Relaxed point defects in Ga3InTe4 (Pm)

Each is one defect in a periodic cell, named by the atoms that it adds and removes. Nearby atoms may have rearranged, and its site needn't be the most stable one. Unless it was free, the lattice is the bulk crystal's, which may come from another functional.

In in place of one Ga atom (Ga26In10Te36, charge -2), relaxed in r2SCAN+rVV10:
72
Lattice="2.8685 0 -10.3645 0 -12.4016 0 -17.8332 0 0.1147" pbc="T T T"
In 0.45 -10.422 -9.528
Ga -8.814 -8.246 -9.463
In 0.135 -6.315 -9.545
Ga -8.875 -4.149 -9.491
In 0.17 -2.009 -9.534
Ga -8.841 -0.021 -9.465
In -2.259 -10.355 -8.874
Te -7.359 -10.343 -8.604
Te -7.375 -6.16 -8.569
Te -7.403 -2.103 -8.573
Te 1.708 -4.177 -8.486
Te 1.922 -8.218 -8.392
Te -3.669 -4.13 -8.407
Te -4.028 -8.056 -8.296
Te -4.017 -0.241 -8.257
Te 1.983 -0.146 -8.34
Te -12.569 -10.328 -8.217
Ga -2.116 -6.273 -8.221
Te -12.585 -6.193 -8.229
Te -12.582 -2.092 -8.225
Ga -2.09 -1.992 -8.224
Ga -10.864 -8.249 -8.139
Ga -10.882 -4.141 -8.142
Ga -10.885 -0.011 -8.135
Ga 0.561 -12.361 -6.059
Ga -8.289 -10.336 -6.067
Ga 0.565 -8.332 -6.07
Ga 0.547 -4.15 -6.078
Ga -8.279 -6.173 -6.025
Ga -8.284 -2.076 -6.022
Te -1.157 -10.341 -5.912
Te -1.116 -6.234 -5.726
Te -1.114 -2.062 -5.72
Te -9.968 -8.256 -5.642
Te -10 -4.131 -5.638
Te -9.984 -0.002 -5.638
Te -4.867 -4.12 -4.661
Te -4.877 -12.382 -4.626
Te -4.891 -8.283 -4.647
Te -13.846 -10.329 -4.481
Te -13.868 -6.201 -4.507
Te -13.872 -2.059 -4.513
Ga -6.582 -10.337 -4.358
Ga -6.552 -6.198 -4.32
Ga -6.56 -2.042 -4.306
Ga -15.597 -12.38 -4.18
Ga -15.594 -8.277 -4.188
Ga -15.59 -4.133 -4.218
Ga -4.017 -12.368 -2.078
Te -8 -10.3 -2.105
Te -2.261 -10.332 -2.08
Ga -4.027 -8.325 -2.112
Ga -3.973 -4.125 -2.138
Ga -12.956 -10.323 -1.982
Ga -12.987 -6.176 -2.004
Te -7.769 -6.226 -1.962
Te -2.332 -6.228 -1.998
Ga -12.992 -2.083 -2.01
Te -2.294 -2.054 -1.985
Te -7.746 -1.975 -1.926
Te -16.779 -12.386 -1.752
Te -16.788 -8.261 -1.771
Te -16.822 -4.13 -1.811
Te -11.293 -4.126 -1.756
Te -11.309 -8.232 -1.743
Te -11.316 -0.02 -1.739
In -6.232 -4.115 -0.859
In -6.231 -12.096 -0.688
In -15.181 -10.318 -0.667
In -6.245 -8.485 -0.723
In -15.207 -6.176 -0.682
In -15.208 -2.085 -0.68

In in place of one Te atom (Ga27In10Te35, charge +1), relaxed in r2SCAN+rVV10:
72
Lattice="2.8685 0 -10.3645 0 -12.4016 0 -17.8332 0 0.1147" pbc="T T T"
Ga -8.755 -12.4 -9.459
Ga -8.807 -8.268 -9.454
In 0.115 -6.22 -9.485
Ga -8.812 -4.123 -9.445
In -0.086 -1.829 -9.381
In -14.952 -0.001 -9.391
In -0.049 -10.669 -9.33
Te -7.354 -10.316 -8.499
Te 1.666 -8.471 -8.479
Te -7.374 -6.197 -8.502
Te 1.668 -3.959 -8.478
Te -7.358 -2.083 -8.485
Te -12.58 -10.358 -8.399
Te -12.574 -2.044 -8.388
Te -3.834 -8.234 -8.252
Te -12.667 -6.204 -8.281
Ga -10.847 -12.399 -8.212
Ga -10.891 -8.205 -8.172
Ga -10.897 -4.197 -8.165
Te -3.834 -4.184 -8.246
Te -3.977 -0.007 -8.234
Ga -2.086 -6.209 -8.077
Ga -2.265 -10.372 -7.975
Ga -2.28 -2.044 -7.969
Ga 0.606 -0.002 -6.459
Ga -8.34 -10.321 -5.982
Ga 0.6 -8.325 -6.027
Ga -8.322 -6.199 -5.968
Ga 0.604 -4.105 -6.028
Ga -8.356 -2.078 -5.972
Te -10.042 -12.395 -5.672
Te -1.076 -10.399 -5.593
Te -10.045 -8.257 -5.645
Te -1.057 -6.21 -5.634
Te -10.056 -4.147 -5.635
Te -1.068 -2.025 -5.607
Te -13.702 -10.301 -4.626
Te -13.696 -2.131 -4.619
Ga -15.392 -0.018 -4.577
Te -4.883 -8.298 -4.51
Te -13.772 -6.214 -4.525
Te -4.894 -4.118 -4.507
Te -4.952 -0.01 -4.547
Ga -6.635 -10.328 -4.236
Ga -15.477 -8.282 -4.238
Ga -6.583 -6.212 -4.235
Ga -15.474 -4.144 -4.238
Ga -6.647 -2.085 -4.23
Ga -12.85 -10.359 -2.099
Ga -12.857 -2.055 -2.088
Te -16.698 -0.004 -2.129
Ga -4.052 -0.008 -2.058
Ga -3.982 -8.293 -1.989
Ga -12.934 -6.206 -2
Ga -3.979 -4.129 -1.994
Te -16.749 -8.286 -1.862
Te -2.294 -6.212 -1.907
Te -16.746 -4.136 -1.862
Te -2.32 -10.406 -1.799
Te -7.839 -10.332 -1.834
Te -7.802 -6.207 -1.838
Te -7.842 -2.093 -1.825
Te -2.307 -2.014 -1.827
Te -11.247 -8.258 -1.72
Te -11.25 -4.151 -1.709
Te -11.189 -0.008 -1.736
In -15.114 -10.361 -0.873
In -15.122 -2.057 -0.865
In -6.238 -8.284 -0.695
In -15.18 -6.214 -0.727
In -6.233 -4.137 -0.692
In -6.277 -0.012 -0.683

In in place of one Te atom (Ga27In10Te35, charge +3), relaxed in r2SCAN+rVV10:
72
Lattice="2.8685 0 -10.3645 0 -12.4016 0 -17.8332 0 0.1147" pbc="T T T"
In -0.204 -10.082 -9.778
In -0.274 -2.339 -9.794
In 0.059 -6.267 -9.609
Ga -8.749 -12.372 -9.439
Ga -8.819 -8.247 -9.421
Ga -8.775 -4.12 -9.437
Te 1.721 -8.382 -8.573
Te -7.336 -10.297 -8.496
Te -7.353 -6.193 -8.483
Te 1.694 -4.035 -8.54
Te -7.354 -2.059 -8.494
Te -3.898 -12.393 -8.371
Te -12.479 -2.038 -8.408
Te -12.633 -10.342 -8.285
Te -3.812 -8.253 -8.336
Te -12.658 -6.205 -8.299
Te -3.81 -4.131 -8.325
Ga -10.833 -12.305 -8.176
Ga -2.213 -10.384 -8.118
Ga -10.917 -8.248 -8.144
Ga -2.116 -6.191 -8.145
Ga -10.86 -4.25 -8.147
Ga -2.225 -2 -8.073
In -15.19 -1.103 -7.428
Ga 0.678 -8.273 -6.104
Ga 0.608 -4.177 -6.076
Ga -8.363 -10.302 -6.003
Ga -8.36 -6.192 -5.976
Ga -8.38 -2.066 -6.004
Te -1.091 -10.317 -5.727
Te -1.072 -6.236 -5.718
Te -1.117 -2.104 -5.675
Ga 0.528 -0.011 -5.714
Te -10.045 -12.383 -5.646
Te -10.063 -8.248 -5.629
Te -10.069 -4.133 -5.624
Te -4.95 -12.394 -4.672
Te -4.903 -8.265 -4.622
Te -4.913 -4.111 -4.617
Te -13.83 -2.05 -4.582
Te -13.731 -10.313 -4.523
Te -13.756 -6.187 -4.537
Ga -6.634 -10.316 -4.303
Ga -6.605 -6.194 -4.284
Ga -6.645 -2.06 -4.307
Ga -15.465 -8.25 -4.231
Ga -15.507 -4.175 -4.245
Ga -15.388 -12.329 -4.077
Ga -4.001 -12.389 -2.209
Ga -3.94 -8.263 -2.167
Ga -3.934 -4.119 -2.166
Te -2.243 -10.368 -2.062
Ga -12.862 -10.3 -1.989
Ga -12.908 -6.186 -2.004
Te -2.252 -6.19 -2.013
Ga -12.831 -2.045 -1.988
Te -2.236 -2.009 -2.042
Te -7.81 -10.311 -1.889
Te -16.742 -8.263 -1.88
Te -7.746 -6.191 -1.86
Te -16.772 -4.149 -1.89
Te -7.814 -2.079 -1.891
Te -16.733 -12.353 -1.795
Te -11.201 -12.375 -1.721
Te -11.222 -8.23 -1.689
Te -11.218 -4.135 -1.714
In -15.163 -2.094 -0.861
In -6.222 -12.399 -0.83
In -6.182 -8.283 -0.782
In -6.181 -4.102 -0.777
In -15.11 -10.271 -0.71
In -15.159 -6.202 -0.737

In in place of one Te atom (Ga27In10Te35, charge -1), relaxed in r2SCAN+rVV10:
72
Lattice="2.8685 0 -10.3645 0 -12.4016 0 -17.8332 0 0.1147" pbc="T T T"
In 0.215 -1.575 -9.697
In 0.043 -10.879 -9.456
In 0.204 -6.235 -9.54
Ga -8.819 -8.261 -9.42
Ga -8.807 -4.168 -9.442
Ga -8.834 -0.014 -9.415
Te -7.372 -10.343 -8.513
Te 1.658 -8.547 -8.478
Te -7.313 -6.215 -8.523
Te 1.693 -3.915 -8.545
Te -7.365 -2.089 -8.529
Te -3.772 -8.234 -8.365
Te -3.704 -4.129 -8.404
Te -3.865 -0.03 -8.39
Ga -2 -2.015 -8.315
Te -12.594 -10.344 -8.185
Te -12.644 -6.218 -8.245
Ga -2.036 -6.199 -8.195
Te -12.554 -2.139 -8.183
In -15.218 -0.097 -8.248
Ga -2.147 -10.367 -8.123
Ga -10.899 -8.243 -8.13
Ga -10.865 -4.213 -8.131
Ga -10.899 -0.027 -8.112
Ga 0.683 -12.194 -6.287
Ga 0.592 -4.016 -6.096
Ga -8.331 -10.331 -6.002
Ga 0.551 -8.311 -6.038
Ga -8.281 -6.236 -6.01
Ga -8.321 -2.102 -6.018
Te -1.068 -1.954 -5.808
Te -1.06 -6.147 -5.73
Te -1.211 -10.292 -5.625
Te -10.014 -8.263 -5.62
Te -9.983 -4.185 -5.622
Te -9.991 -0.021 -5.61
Te -4.877 -4.167 -4.666
Te -4.923 -0.008 -4.695
Te -4.853 -8.3 -4.615
Te -13.849 -6.196 -4.502
Te -13.883 -2.007 -4.458
Te -13.84 -10.344 -4.448
Ga -6.591 -10.332 -4.314
Ga -6.552 -6.239 -4.316
Ga -6.58 -2.102 -4.332
Ga -15.551 -8.286 -4.201
Ga -15.548 -4.102 -4.225
Ga -15.753 -12.358 -4.131
Ga -3.944 -4.159 -2.163
Ga -3.983 -0.026 -2.219
Ga -3.955 -8.304 -2.098
Te -2.295 -2.087 -2.12
Ga -12.962 -10.343 -1.963
Ga -12.967 -6.206 -1.994
Te -2.263 -6.235 -1.988
Ga -12.983 -2.059 -1.972
Te -2.315 -10.377 -1.907
Te -7.796 -10.348 -1.921
Te -7.797 -6.215 -1.941
Te -7.785 -2.09 -1.94
Te -16.773 -8.295 -1.789
Te -16.778 -4.143 -1.815
Te -11.292 -8.272 -1.69
Te -11.302 -4.134 -1.716
Te -11.29 -0.009 -1.677
Te -16.842 -0.013 -1.597
In -6.202 -8.277 -0.798
In -6.171 -4.155 -0.834
In -6.182 -0.021 -0.801
In -15.199 -6.214 -0.694
In -15.184 -10.354 -0.644
In -15.2 -2.09 -0.645

In in place of one Te atom (Ga27In10Te35, charge -3), loosely relaxed in r2SCAN+rVV10:
72
Lattice="2.8685 0 -10.3645 0 -12.4016 0 -17.8332 0 0.1147" pbc="T T T"
In 0.01 -10.326 -9.481
In 0.139 -6.134 -9.504
In 0.142 -2.116 -9.501
Ga -8.448 -12.103 -9.394
Ga -8.433 -8.558 -9.391
Ga -8.828 -4.121 -9.398
In -6.577 -10.335 -8.651
Te -7.37 -6.151 -8.509
Te -7.357 -2.104 -8.519
Te 1.709 -12.368 -8.449
Te 1.708 -8.287 -8.448
Te 1.863 -4.125 -8.411
Ga -10.686 -12.381 -8.286
Te -12.511 -10.331 -8.254
Ga -10.66 -8.308 -8.274
Te -3.927 -8.272 -8.29
Te -3.782 -4.138 -8.346
Te -3.905 -0.021 -8.279
Te -12.531 -6.252 -8.249
Ga -2.12 -6.24 -8.189
Te -12.58 -2.028 -8.239
Ga -2.114 -2.046 -8.186
Ga -2.23 -10.339 -8.127
Ga -10.924 -4.124 -8.146
Ga -8.157 -10.323 -6.397
Ga 0.569 -12.399 -6.02
Ga 0.572 -8.268 -6.019
Ga -8.376 -6.218 -6.033
Ga 0.622 -4.136 -6.029
Ga -8.357 -2.039 -6.037
Te -9.965 -12.366 -5.682
Te -1.162 -10.333 -5.672
Te -9.98 -8.296 -5.668
Te -1.108 -6.184 -5.699
Te -1.106 -2.089 -5.707
Te -10.03 -4.122 -5.628
Te -4.949 -12.38 -4.573
Te -4.949 -8.284 -4.578
Te -4.908 -4.135 -4.627
Te -13.838 -10.346 -4.511
Te -13.848 -6.206 -4.506
Te -13.86 -2.079 -4.504
Ga -6.862 -10.33 -4.284
Ga -6.631 -6.206 -4.338
Ga -6.621 -2.062 -4.333
Ga -15.55 -12.4 -4.17
Ga -15.545 -8.286 -4.17
Ga -15.543 -4.147 -4.16
Ga -4.067 -8.263 -2.101
Ga -4 -4.15 -2.137
Ga -4.071 -0.011 -2.095
Ga -12.878 -10.347 -2.002
Ga -12.936 -6.232 -1.991
Te -2.321 -6.228 -1.961
Te -2.335 -2.06 -1.953
Ga -12.943 -2.041 -1.988
Te -2.378 -10.338 -1.906
Te -7.835 -6.198 -1.912
Te -7.824 -2.097 -1.907
Te -16.753 -12.387 -1.776
Te -16.753 -8.296 -1.776
Te -11.27 -8.245 -1.789
Te -16.768 -4.146 -1.775
Te -11.262 -0.04 -1.797
Te -7.946 -10.347 -1.729
Te -11.31 -4.133 -1.691
In -6.223 -4.154 -0.783
In -15.091 -10.344 -0.66
In -6.299 -8.288 -0.741
In -15.151 -6.218 -0.668
In -15.158 -2.066 -0.658
In -6.299 -0.003 -0.734

In in place of one Te atom (Ga27In10Te35, charge +2, atomic moments summing to 0.6 μB), relaxed in r2SCAN+rVV10:
72
Lattice="2.8685 0 -10.3645 0 -12.4016 0 -17.8332 0 0.1147" pbc="T T T"
In 0.118 -6.281 -9.59
In 0.011 -1.579 -9.582
Ga -8.732 -12.375 -9.464
In 0.108 -10.79 -9.536
Ga -8.828 -8.26 -9.452
Ga -8.766 -4.136 -9.463
Te -7.324 -10.294 -8.534
Te 1.655 -8.508 -8.526
Te -7.338 -6.217 -8.534
Te 1.604 -3.882 -8.523
Te -7.337 -2.074 -8.534
Te -3.922 -12.378 -8.365
Te -3.75 -8.259 -8.372
Te -3.767 -4.126 -8.36
Te -12.441 -2.054 -8.406
Te -12.618 -10.368 -8.283
Te -12.659 -6.212 -8.284
Ga -10.808 -12.325 -8.19
Ga -2.146 -10.399 -8.18
Ga -10.916 -8.256 -8.155
Ga -2.079 -6.184 -8.168
Ga -10.842 -4.268 -8.163
Ga -2.188 -1.984 -8.162
In -15.147 -0.976 -7.421
Ga 0.608 -8.297 -6.081
Ga 0.559 -4.106 -6.072
Ga -8.322 -10.309 -6.026
Ga -8.313 -6.21 -6.013
Ga -8.33 -2.08 -6.026
Te -9.999 -12.396 -5.666
Ga 0.432 -12.387 -5.707
Te -1.181 -10.302 -5.668
Te -10.032 -8.261 -5.65
Te -1.089 -6.207 -5.714
Te -1.193 -2.075 -5.664
Te -10.022 -4.147 -5.649
Te -4.935 -12.397 -4.676
Te -4.866 -8.267 -4.621
Te -4.869 -4.126 -4.617
Te -13.845 -2.064 -4.569
Te -13.773 -10.306 -4.532
Te -13.814 -6.192 -4.533
Ga -6.597 -10.307 -4.317
Ga -6.564 -6.2 -4.308
Ga -6.601 -2.086 -4.318
Ga -15.529 -8.254 -4.218
Ga -15.561 -4.167 -4.236
Ga -15.427 -12.343 -4.116
Ga -4.019 -12.387 -2.201
Ga -3.962 -8.27 -2.109
Ga -3.962 -4.116 -2.104
Te -2.303 -10.364 -1.964
Ga -12.9 -10.318 -2.002
Ga -12.941 -6.188 -2.011
Te -2.269 -6.192 -1.996
Ga -12.856 -2.041 -2.013
Te -2.304 -2.018 -1.976
Te -7.825 -10.314 -1.932
Te -7.807 -6.19 -1.929
Te -16.797 -4.143 -1.856
Te -7.822 -2.071 -1.929
Te -16.771 -12.368 -1.813
Te -16.768 -8.267 -1.839
Te -11.216 -12.377 -1.746
Te -11.26 -8.244 -1.722
Te -11.244 -4.136 -1.74
In -15.172 -2.086 -0.86
In -6.246 -12.391 -0.819
In -6.222 -8.261 -0.822
In -6.219 -4.124 -0.813
In -15.146 -10.297 -0.718
In -15.183 -6.197 -0.723

In in place of one Te atom (Ga27In10Te35, charge -2, atomic moments summing to 0.5 μB), loosely relaxed in r2SCAN+rVV10:
72
Lattice="2.8685 0 -10.3645 0 -12.4016 0 -17.8332 0 0.1147" pbc="T T T"
In 0.381 -1.646 -9.598
In 0.296 -10.8 -9.478
In 0.187 -6.223 -9.532
Ga -8.813 -8.249 -9.42
Ga -8.811 -4.162 -9.43
Ga -8.872 0.001 -9.406
Te -7.371 -10.347 -8.519
Te -7.297 -6.204 -8.527
Te 1.733 -4.069 -8.494
Te -7.378 -2.064 -8.531
Te 1.708 -8.378 -8.449
Te -3.755 -8.274 -8.383
Te -3.735 -4.121 -8.4
Te -3.771 -0.021 -8.389
Ga -2.003 -10.36 -8.251
Ga -1.932 -2.047 -8.34
In -15.268 -0.03 -8.324
Te -12.632 -10.329 -8.164
Te -12.61 -6.211 -8.219
Ga -2.071 -6.201 -8.223
Te -12.615 -2.121 -8.162
Ga -10.896 -8.27 -8.139
Ga -10.882 -4.166 -8.135
Ga -10.947 -0.016 -8.105
Ga 0.701 -12.309 -6.347
Ga 0.566 -4.069 -6.086
Ga -8.323 -10.334 -6.005
Ga 0.531 -8.303 -6.044
Ga -8.281 -6.219 -6.023
Ga -8.321 -2.086 -6.014
Te -1.092 -2.012 -5.787
Te -1.171 -10.33 -5.7
Te -1.113 -6.172 -5.735
Te -9.995 -8.258 -5.628
Te -9.983 -4.17 -5.628
Te -10.004 -0.01 -5.612
Te -4.883 -4.16 -4.663
Te -4.898 -0.015 -4.681
Te -4.87 -8.286 -4.645
Te -13.864 -6.207 -4.485
Te -13.878 -10.35 -4.441
Te -13.9 -2.023 -4.444
Ga -6.576 -10.347 -4.322
Ga -6.562 -6.226 -4.324
Ga -6.575 -2.089 -4.329
Ga -15.586 -8.288 -4.19
Ga -15.573 -4.116 -4.213
Ga -15.802 -12.376 -4.13
Ga -3.959 -4.146 -2.154
Ga -3.952 -0.022 -2.19
Ga -3.97 -8.303 -2.126
Te -2.297 -2.102 -2.088
Ga -13.006 -10.339 -1.956
Te -2.309 -10.343 -1.986
Ga -12.976 -6.207 -1.983
Te -7.806 -6.214 -1.951
Te -2.291 -6.227 -1.986
Ga -13.018 -2.067 -1.958
Te -7.788 -10.357 -1.934
Te -7.785 -2.078 -1.941
Te -16.795 -8.281 -1.763
Te -16.787 -4.152 -1.786
Te -11.309 -8.282 -1.699
Te -11.313 -4.127 -1.707
Te -11.33 -0.007 -1.67
Te -16.881 -0.006 -1.578
In -6.206 -8.276 -0.806
In -6.188 -4.152 -0.821
In -6.159 -0.019 -0.796
In -15.203 -6.216 -0.666
In -15.224 -10.353 -0.619
In -15.236 -2.077 -0.622

Ga in place of one In atom (Ga28In8Te36, charge -2), relaxed in r2SCAN+rVV10:
72
Lattice="2.8685 0 -10.3645 0 -12.4016 0 -17.8332 0 0.1147" pbc="T T T"
In 0.178 -10.307 -9.581
In 0.154 -2.084 -9.576
Ga -8.862 -8.282 -9.454
In 0.177 -6.207 -9.522
Ga -8.912 -0.022 -9.458
Ga -8.824 -4.13 -9.45
Te -7.393 -10.353 -8.548
Te -7.366 -6.22 -8.546
Te -7.357 -2.063 -8.536
Te 1.783 -0.007 -8.55
Te -3.764 -12.386 -8.415
Te -3.775 -8.267 -8.394
Te 1.788 -8.268 -8.419
Te -3.781 -4.142 -8.403
Te 1.764 -4.124 -8.41
Te -12.615 -10.352 -8.301
Ga -2.052 -10.321 -8.229
Ga -10.94 -8.31 -8.191
Te -12.59 -6.204 -8.215
Ga -2.068 -6.203 -8.195
Ga -2.082 -2.07 -8.235
Ga -10.892 -4.148 -8.143
Te -12.608 -2.131 -8.104
Ga -10.932 -0.03 -8.075
Ga 0.647 -0.001 -6.101
Ga -8.32 -10.33 -6.039
Ga 0.626 -8.257 -5.976
Ga -8.321 -6.228 -6.043
Ga 0.591 -4.119 -5.978
Ga -8.302 -2.06 -6.03
Te -1.099 -10.345 -5.754
Te -1.127 -2.038 -5.756
Te -10.017 -8.277 -5.665
Te -1.131 -6.195 -5.708
Te -9.966 -4.145 -5.632
Te -9.947 0 -5.54
Te -4.865 -12.389 -4.669
Te -4.849 -8.252 -4.642
Te -4.867 -4.149 -4.643
Te -13.855 -10.319 -4.493
Te -13.851 -2.052 -4.467
Ga -6.571 -10.31 -4.36
Te -13.889 -6.178 -4.441
Ga -6.586 -6.213 -4.352
Ga -6.561 -2.07 -4.346
Ga -15.547 -12.372 -4.202
Ga -15.572 -4.093 -4.08
Ga -15.584 -8.262 -4.042
Ga -3.927 -12.374 -2.176
Ga -3.94 -8.238 -2.134
Ga -3.941 -4.158 -2.143
Te -16.936 -12.284 -1.988
Te -7.784 -10.327 -1.959
Te -2.248 -10.293 -2.019
Te -7.824 -6.207 -1.963
Te -2.214 -6.194 -1.963
Te -2.271 -2.073 -2.014
Ga -13.233 -10.33 -1.881
Ga -12.997 -6.163 -1.912
Ga -12.945 -2.08 -1.945
Te -7.778 -2.06 -1.946
Te -11.298 -12.385 -1.698
Te -16.647 -8.384 -1.668
Te -11.418 -8.309 -1.715
Te -11.245 -4.157 -1.709
Te -16.728 -3.997 -1.681
In -6.168 -12.389 -0.853
In -6.199 -8.252 -0.84
In -6.201 -4.151 -0.848
In -15.273 -6.203 -0.687
In -15.108 -1.76 -0.553
Ga -14.793 -11.457 -0.362

Ga in place of one Te atom (Ga28In9Te35, charge +1), relaxed in r2SCAN+rVV10:
72
Lattice="2.8685 0 -10.3645 0 -12.4016 0 -17.8332 0 0.1147" pbc="T T T"
In 0.127 -6.244 -9.506
In -0.062 -1.879 -9.479
Ga -8.791 0.001 -9.451
Ga -8.841 -8.277 -9.443
Ga -8.835 -4.119 -9.445
Ga -14.755 -0.021 -9.435
In 0.113 -10.811 -9.235
Te -7.377 -10.32 -8.504
Te 1.677 -8.461 -8.45
Te -7.407 -6.202 -8.509
Te 1.672 -3.969 -8.501
Te -7.375 -2.081 -8.5
Te -12.625 -2.036 -8.352
Te -3.951 -12.379 -8.287
Te -12.636 -10.389 -8.348
Te -3.82 -8.232 -8.295
Te -12.692 -6.202 -8.265
Te -3.807 -4.148 -8.302
Ga -10.929 -8.214 -8.159
Ga -10.918 -4.2 -8.154
Ga -10.872 -0.007 -8.183
Ga -2.193 -10.349 -8.066
Ga -2.088 -6.197 -8.125
Ga -2.253 -2 -8.032
Ga 0.598 -12.302 -6.394
Ga 0.589 -4.084 -6.057
Ga -8.35 -10.323 -5.985
Ga 0.564 -8.294 -6.02
Ga -8.337 -6.209 -5.97
Ga -8.353 -2.085 -5.982
Te -1.086 -6.173 -5.668
Te -1.058 -1.976 -5.67
Te -10.042 -0.001 -5.654
Te -1.132 -10.348 -5.596
Te -10.066 -8.267 -5.639
Te -10.06 -4.147 -5.629
Te -13.75 -10.275 -4.576
Te -4.889 -4.13 -4.56
Te -13.749 -2.093 -4.587
Te -4.934 -0.004 -4.581
Ga -15.435 -12.38 -4.507
Te -4.871 -8.301 -4.534
Te -13.82 -6.196 -4.502
Ga -6.623 -10.329 -4.267
Ga -6.577 -6.222 -4.262
Ga -6.622 -2.083 -4.267
Ga -15.533 -8.258 -4.212
Ga -15.518 -4.12 -4.234
Ga -12.879 -10.342 -2.064
Ga -3.968 -4.14 -2.051
Ga -12.888 -2.045 -2.066
Ga -4.038 -0.002 -2.083
Te -16.732 -12.393 -2.022
Ga -3.971 -8.319 -2.003
Ga -12.964 -6.194 -1.983
Te -7.838 -10.328 -1.873
Te -7.801 -6.204 -1.87
Te -2.293 -6.225 -1.932
Te -16.781 -4.13 -1.851
Te -7.839 -2.092 -1.874
Te -2.299 -2.024 -1.906
Te -2.308 -10.418 -1.759
Te -16.779 -8.281 -1.822
Te -11.225 -12.4 -1.722
Te -11.273 -8.247 -1.704
Te -11.276 -4.14 -1.709
In -15.13 -10.333 -0.813
In -15.143 -2.073 -0.826
In -6.233 -8.282 -0.734
In -15.211 -6.201 -0.71
In -6.219 -4.132 -0.747
In -6.272 -0.01 -0.733

Ga in place of one Te atom (Ga28In9Te35, charge +3), relaxed in r2SCAN+rVV10:
72
Lattice="2.8685 0 -10.3645 0 -12.4016 0 -17.8332 0 0.1147" pbc="T T T"
In -0.113 -10.213 -9.678
In -0.062 -2.123 -9.657
In 0.161 -6.186 -9.6
Ga -8.834 -8.287 -9.418
Ga -8.824 -4.128 -9.426
Ga -8.799 -0.001 -9.413
Ga -14.77 -0.095 -9.291
Te -7.377 -10.327 -8.475
Te 1.722 -8.395 -8.523
Te -7.415 -6.211 -8.466
Te 1.732 -3.99 -8.508
Te -7.386 -2.086 -8.474
Te -3.902 -12.397 -8.351
Te -12.685 -10.406 -8.303
Te -3.725 -8.259 -8.334
Te -12.712 -6.213 -8.282
Te -3.701 -4.107 -8.33
Te -12.652 -2.03 -8.317
Ga -2.023 -6.19 -8.167
Ga -10.892 -0.001 -8.16
Ga -2.182 -10.43 -8.062
Ga -10.939 -8.211 -8.144
Ga -10.92 -4.235 -8.142
Ga -2.156 -1.942 -8.062
Ga 0.656 -8.266 -6.063
Ga 0.649 -4.12 -6.055
Ga -8.406 -10.334 -5.985
Ga -8.419 -6.215 -5.958
Ga -8.412 -2.088 -5.981
Te -1.043 -6.197 -5.708
Te -1.186 -10.256 -5.607
Te -10.125 -8.288 -5.619
Te -10.119 -4.146 -5.608
Te -1.19 -2.129 -5.595
Te -10.088 -0.008 -5.631
Ga 0.35 -12.396 -5.44
Te -4.983 -0.006 -4.663
Te -4.94 -8.271 -4.635
Te -4.94 -4.137 -4.632
Te -13.724 -10.31 -4.526
Te -13.782 -6.207 -4.509
Te -13.727 -2.108 -4.533
Ga -6.662 -10.322 -4.296
Ga -6.647 -6.208 -4.271
Ga -6.664 -2.091 -4.295
Ga -15.485 -8.267 -4.202
Ga -15.489 -4.149 -4.2
Ga -15.29 -0.007 -4.239
Ga -4.037 -12.396 -2.198
Ga -3.979 -8.248 -2.162
Ga -3.982 -4.15 -2.152
Te -2.289 -10.367 -2.018
Ga -12.845 -10.347 -1.998
Ga -12.937 -6.206 -1.979
Te -2.264 -6.198 -2.023
Ga -12.833 -2.068 -2.01
Te -2.293 -2.026 -2.015
Te -7.837 -10.317 -1.881
Te -16.773 -8.285 -1.855
Te -16.775 -4.135 -1.851
Te -7.841 -2.083 -1.881
Te -16.715 -0.008 -1.854
Te -7.795 -6.2 -1.843
Te -11.248 -8.253 -1.677
Te -11.239 -4.164 -1.685
Te -11.202 -0.004 -1.682
In -6.202 -8.285 -0.794
In -6.204 -4.114 -0.792
In -15.093 -2.145 -0.764
In -6.251 -0.001 -0.82
In -15.105 -10.28 -0.747
In -15.196 -6.211 -0.721

Ga in place of one Te atom (Ga28In9Te35, charge -1), relaxed in r2SCAN+rVV10:
72
Lattice="2.8685 0 -10.3645 0 -12.4016 0 -17.8332 0 0.1147" pbc="T T T"
Ga -8.582 -12.379 -9.492
In 0.115 -10.334 -9.513
Ga -8.57 -8.287 -9.49
In 0.113 -6.213 -9.516
In 0.11 -2.054 -9.513
Ga -8.816 -4.129 -9.439
Ga -7.799 -10.334 -8.512
Te -7.324 -6.146 -8.522
Te -7.319 -2.114 -8.532
Te 1.749 -12.4 -8.437
Te 1.75 -8.271 -8.436
Te -3.795 -4.135 -8.363
Te 1.727 -4.134 -8.436
Te -3.843 -12.385 -8.346
Te -3.838 -8.282 -8.344
Te -12.568 -6.221 -8.263
Te -12.573 -2.043 -8.257
Te -12.498 -10.333 -8.233
Ga -2.122 -10.335 -8.172
Ga -10.736 -8.257 -8.237
Ga -2.121 -6.217 -8.168
Ga -10.899 -4.129 -8.161
Ga -2.125 -2.05 -8.166
Ga -10.743 -0.012 -8.242
Ga -8.24 -10.327 -6.121
Ga 0.575 -12.395 -6.02
Ga 0.578 -8.275 -6.018
Ga -8.338 -6.215 -6.025
Ga 0.552 -4.135 -6.021
Ga -8.334 -2.043 -6.031
Te -9.995 -12.399 -5.654
Te -1.147 -10.335 -5.692
Te -1.151 -6.212 -5.69
Te -1.151 -2.058 -5.688
Te -10 -8.261 -5.646
Te -10.002 -4.128 -5.647
Te -4.907 -12.387 -4.6
Te -4.911 -8.288 -4.604
Te -4.875 -4.138 -4.63
Te -13.826 -10.341 -4.495
Te -13.868 -6.191 -4.536
Te -13.874 -2.085 -4.528
Ga -6.687 -10.339 -4.27
Ga -6.594 -6.204 -4.336
Ga -6.592 -2.069 -4.339
Ga -15.546 -12.395 -4.171
Ga -15.542 -8.282 -4.171
Ga -15.581 -4.141 -4.173
Ga -3.996 -12.399 -2.12
Ga -3.996 -8.271 -2.124
Ga -3.982 -4.137 -2.13
Ga -12.894 -10.334 -1.982
Ga -12.951 -6.197 -2.029
Ga -12.951 -2.072 -2.023
Te -2.3 -10.336 -1.943
Te -7.812 -6.206 -1.927
Te -2.298 -6.21 -1.948
Te -7.809 -2.073 -1.929
Te -2.302 -2.061 -1.943
Te -16.746 -12.386 -1.775
Te -7.85 -10.341 -1.824
Te -16.75 -8.284 -1.777
Te -11.267 -8.222 -1.795
Te -16.785 -4.139 -1.778
Te -11.269 -0.045 -1.793
Te -11.282 -4.136 -1.721
In -6.228 -8.273 -0.785
In -6.223 -4.142 -0.81
In -6.228 -0.008 -0.784
In -15.115 -10.336 -0.657
In -15.156 -6.2 -0.689
In -15.159 -2.076 -0.684
